CsCa2TaO5 (Immm)

This crystal was built from RbSr2TaO5 (Immm; itself a constructed crystal) by replacing Sr by Ca, then replacing Rb by Cs.

We optimised the atoms and lattice with plane-wave r2SCAN, keeping the symmetry. For comparison we relaxed it with the hybrid HSE06 and PBEsol.

Computing times, on virtual CPUs of a shared AMD EPYC server
Method | k-points | One run
r2SCAN | 6×6×6 | 60 s on 1 CPU
PBEsol | 6×6×6 | 23 s on 1 CPU
r2SCAN+D3(BJ)-ATM | 6×6×6 | 27 s on 1 CPU
HSE06 | 4×4×4 | 58 s on 1 CPU
CAM-B3LYP | 4×4×4 | 97 s on 1 CPU
One run is the wall time to compute the 9-atom cell from scratch, at fixed geometry with those k-points, plus any analysis of its bands, orbitals and charges, which differs between methods. Semilocal runs correct the energies, forces and stresses of HSE06 and CAM-B3LYP for a coarse k-mesh, and a single run's time leaves them out.

A static permittivity above about 25 can be sensitive to the pseudopotential for Ta. Programs then differ by 10 to 40%, and two that agree can share an error. The HSE06 k-mesh is coarse, which can put its gap about 0.05 eV off.

{"space_group": "Immm (No. 71)", "abc_angstrom": [4.032, 6.227, 10.784], "angles": [90, 90, 90], "sites": [["O", "2d", 0, 0.5, 0], ["O", "8l", 0, 0.2124, 0.3623], ["Cs", "2a", 0, 0, 0], ["Ca", "4j", 0, 0.5, 0.2252], ["Ta", "2c", 0, 0, 0.5]]}

Band gap (eV): r2SCAN gives 3.72, HSE06 gives 4.79, PBEsol gives 3.22
Formation energy (eV/atom): r2SCAN gives −3.003, HSE06 gives −2.806, PBEsol gives −2.832
Volume per atom (Å³): r2SCAN gives 15.04, HSE06 gives 15.05, PBEsol gives 14.81
Mean static permittivity: r2SCAN gives 25.1, PBEsol gives 26.2
Bulk modulus (GPa): HSE06 gives 114, PBEsol gives 116
Harmonic-mean electron mass (m_e): r2SCAN gives 0.914, HSE06 gives 0.863, PBEsol gives 0.872

In r2SCAN the gap is indirect; the valence edge is mainly O p; the conduction edge is mainly Ta d and O p. CAM-B3LYP typically makes a semiconductor's gap 2.5 eV too wide. The hybrid CAM-B3LYP in a DFT program disagrees on the band gap, giving 7.98 eV.

At 0 K, r2SCAN finds no imaginary vibration at the zone centre.